Relaxed structures: Fm-3m Pt(111) on Cmc21 Zn2PN3(100)

4 cells of Pt(111) on 1 of Zn2PN3(100), with [1-21] along [001]; the film is strained by +2.1% and −2.3% in the plane and +0.3% along its normal. The learned potential PET-MAD placed the film on the substrate, for up to three pairs of terminations. DFT then relaxed up to 6 Å on each side of the interface, with the rest of the substrate held and the rest of the film rigid, and the same atoms of each slab alone.

The interface (N24P8Pt24Zn16), relaxed in r2SCAN+rVV10:
72
Lattice="4.9199 0 0 0 5.4378 0 0 0 44.8" pbc="T T F"
N 1.987 1.644 7.228
N 4.447 3.795 7.229
Zn 0.092 1.952 7.314
Zn 2.554 3.486 7.317
N 4.109 0.652 8.598
P 2.394 0.882 8.579
P 4.854 4.558 8.579
N 1.65 4.788 8.599
N 1.997 1.648 9.957
N 4.457 3.79 9.956
Zn 0.005 1.855 10.18
Zn 2.465 3.583 10.18
Zn 2.457 0.866 11.729
Zn 4.915 4.571 11.729
N 4.45 1.066 11.934
N 1.99 4.371 11.934
P 4.857 1.851 13.277
N 1.639 2.075 13.277
N 4.099 3.363 13.277
P 2.397 3.587 13.277
N 4.45 1.066 14.621
N 1.99 4.371 14.621
Zn 2.459 0.866 14.811
Zn 4.919 4.572 14.811
Zn 4.919 1.853 16.398
Zn 2.459 3.584 16.398
N 1.99 1.653 16.588
N 4.45 3.785 16.588
N 4.099 0.644 17.932
P 2.397 0.868 17.932
P 4.857 4.57 17.932
N 1.639 4.794 17.932
N 1.988 1.657 19.277
N 4.448 3.781 19.277
Zn 4.919 1.853 19.466
Zn 2.459 3.585 19.466
Zn 2.461 0.87 21.048
Zn 0.001 4.568 21.048
N 4.452 1.058 21.236
N 1.991 4.381 21.235
P 4.857 1.83 22.596
N 1.627 2.101 22.574
N 4.087 3.338 22.575
P 2.397 3.609 22.596
N 4.426 0.952 23.872
N 1.967 4.487 23.871
Zn 2.444 0.976 24.061
Zn 4.904 4.463 24.061
Pt 4.655 0.806 26.035
Pt 2.194 4.634 26.035
Pt 2.14 2.004 26.303
Pt 4.599 3.436 26.303
Pt 1.121 0.644 28.414
Pt 3.58 4.796 28.415
Pt 3.676 2.05 28.533
Pt 1.216 3.39 28.533
Pt 2.729 0.671 30.724
Pt 0.269 4.769 30.724
Pt 0.314 2.035 30.759
Pt 2.773 3.405 30.76
Pt 4.383 0.681 32.994
Pt 1.923 2.04 32.994
Pt 4.383 3.4 32.994
Pt 1.923 4.759 32.994
Pt 1.093 0.68 35.246
Pt 3.553 2.04 35.246
Pt 1.093 3.399 35.246
Pt 3.553 4.759 35.246
Pt 2.728 0.683 37.539
Pt 0.268 2.042 37.539
Pt 2.728 3.402 37.539
Pt 0.268 4.761 37.539

The strained slab of Fm-3m Pt(111) alone (Pt24), relaxed in r2SCAN+rVV10:
24
Lattice="4.9199 0 0 0 5.4378 0 0 0 25.6" pbc="T T F"
Pt 4.488 0.696 7.166
Pt 2.03 2.054 7.165
Pt 4.49 3.414 7.165
Pt 2.028 4.773 7.166
Pt 1.155 0.687 9.442
Pt 3.614 2.047 9.443
Pt 1.153 3.406 9.443
Pt 3.614 4.766 9.442
Pt 2.753 0.681 11.686
Pt 0.294 2.04 11.685
Pt 2.754 3.4 11.685
Pt 0.294 4.759 11.686
Pt 4.37 0.677 13.924
Pt 1.911 2.037 13.924
Pt 4.37 3.396 13.924
Pt 1.911 4.756 13.924
Pt 1.081 0.677 16.177
Pt 3.541 2.036 16.177
Pt 1.081 3.396 16.177
Pt 3.541 4.755 16.177
Pt 2.715 0.679 18.469
Pt 0.255 2.038 18.469
Pt 2.715 3.398 18.469
Pt 0.255 4.757 18.469
